Relaxed structures: Cr(110) on W2C(101) (ζ-Fe2N structure)

The metal film is strained to fit the substrate, and the learned potential PET-MAD placed it. DFT then relaxed the substrate's upper half and the film's two nearest planes, with the rest of the film rigid.

The substrate's slab alone (24 C and 48 W atoms), relaxed in r2SCAN+rVV10:
72
Lattice="-7.0126 6.0644 0 -7.0126 -6.0644 0 0 0 27.9463" pbc="T T F"
C -4.879 -2.286 5.5
C -4.879 3.778 5.5
C -8.389 -3.821 5.686
W -6.372 -3.797 5.741
C -8.369 -0.767 5.712
C -1.356 -0.767 5.712
C -8.389 2.243 5.686
W -6.372 2.267 5.741
W -6.339 -0.765 5.763
W -6.339 5.299 5.763
W -10.357 -0.906 6.175
W -3.344 -0.906 6.175
W -10.374 2.391 6.168
W -3.362 2.391 6.168
W -8.213 -2.298 7.194
W -8.21 0.742 7.227
W -1.197 0.743 7.227
W -8.213 3.766 7.194
C -10.305 0.749 7.456
C -3.292 0.749 7.456
W -12.389 0.762 7.699
W -5.376 0.762 7.699
W -5.358 -2.315 7.8
W -5.358 3.75 7.8
W -10.125 -0.756 8.939
W -3.112 -0.756 8.939
W -10.127 2.262 8.934
W -3.115 2.262 8.934
C -8.67 -2.296 9.223
C -12.188 -0.734 9.216
C -5.175 -0.734 9.216
C -8.67 3.768 9.223
W -7.198 -3.777 9.523
W -7.24 -0.745 9.477
W -7.198 2.287 9.523
W -7.24 5.319 9.477
W -5.049 -2.303 10.667
W -12.001 0.723 10.724
W -4.988 0.723 10.724
W -5.049 3.761 10.667
C -7.088 -5.313 10.939
C -7.088 0.751 10.939
C -10.609 2.278 11.041
C -3.597 2.278 11.041
W -9.171 0.751 11.243
W -2.159 0.751 11.243
W -9.182 -2.264 11.262
W -9.182 3.801 11.262
W -7.01 -3.796 12.44
W -7.01 2.268 12.44
W -6.942 -0.696 12.473
W -6.942 5.369 12.473
C -5.54 -2.271 12.693
C -9.016 -0.727 12.739
C -2.004 -0.727 12.739
C -5.54 3.793 12.693
W -11.087 -0.723 12.958
W -4.074 -0.723 12.958
W -11.055 2.35 13.102
W -4.043 2.35 13.102
W -8.781 -2.454 13.936
W -8.781 3.611 13.936
W -8.956 0.863 14.107
W -1.944 0.863 14.107
W -12.971 0.701 14.482
C -10.94 0.706 14.532
W -5.958 0.701 14.482
C -3.927 0.706 14.532
W -6.189 -2.277 14.583
W -6.189 3.788 14.583
C -7.452 -3.9 14.833
C -7.452 2.165 14.833

The strained film alone (56 Cr atoms), relaxed in r2SCAN+rVV10:
56
Lattice="-7.0126 6.0644 0 -7.0126 -6.0644 0 0 0 27.9463" pbc="T T F"
Cr -6.363 -4.119 16.845
Cr -10.37 -2.387 16.845
Cr -7.866 -1.953 16.845
Cr -5.361 -1.52 16.845
Cr -2.857 -1.087 16.845
Cr -11.873 -0.221 16.845
Cr -9.368 0.213 16.845
Cr -6.864 0.646 16.845
Cr -4.36 1.079 16.845
Cr -1.855 1.512 16.845
Cr -10.871 2.378 16.845
Cr -8.367 2.812 16.845
Cr -5.862 3.245 16.845
Cr -7.365 5.411 16.845
Cr -6.864 -5.419 18.928
Cr -8.367 -3.253 18.928
Cr -5.862 -2.82 18.928
Cr -3.358 -2.386 18.928
Cr -9.87 -1.087 18.928
Cr -7.365 -0.654 18.928
Cr -4.861 -0.221 18.928
Cr -2.356 0.213 18.928
Cr -11.372 1.079 18.928
Cr -8.868 1.512 18.928
Cr -6.363 1.945 18.928
Cr -3.859 2.378 18.928
Cr -7.866 4.111 18.928
Cr -5.362 4.544 18.928
Cr -6.363 -4.119 21.013
Cr -10.371 -2.386 21.013
Cr -7.866 -1.953 21.013
Cr -5.362 -1.52 21.013
Cr -2.857 -1.087 21.013
Cr -11.873 -0.221 21.013
Cr -9.369 0.213 21.013
Cr -6.864 0.646 21.013
Cr -4.36 1.079 21.013
Cr -1.855 1.512 21.013
Cr -10.872 2.379 21.013
Cr -8.367 2.812 21.013
Cr -5.863 3.245 21.013
Cr -7.365 5.411 21.013
Cr -6.864 -5.419 23.096
Cr -8.367 -3.253 23.096
Cr -5.863 -2.82 23.096
Cr -3.358 -2.386 23.096
Cr -9.87 -1.087 23.096
Cr -7.365 -0.654 23.096
Cr -4.861 -0.221 23.096
Cr -2.356 0.213 23.096
Cr -11.373 1.079 23.096
Cr -8.868 1.512 23.096
Cr -6.363 1.945 23.096
Cr -3.859 2.379 23.096
Cr -7.866 4.111 23.096
Cr -5.362 4.544 23.096
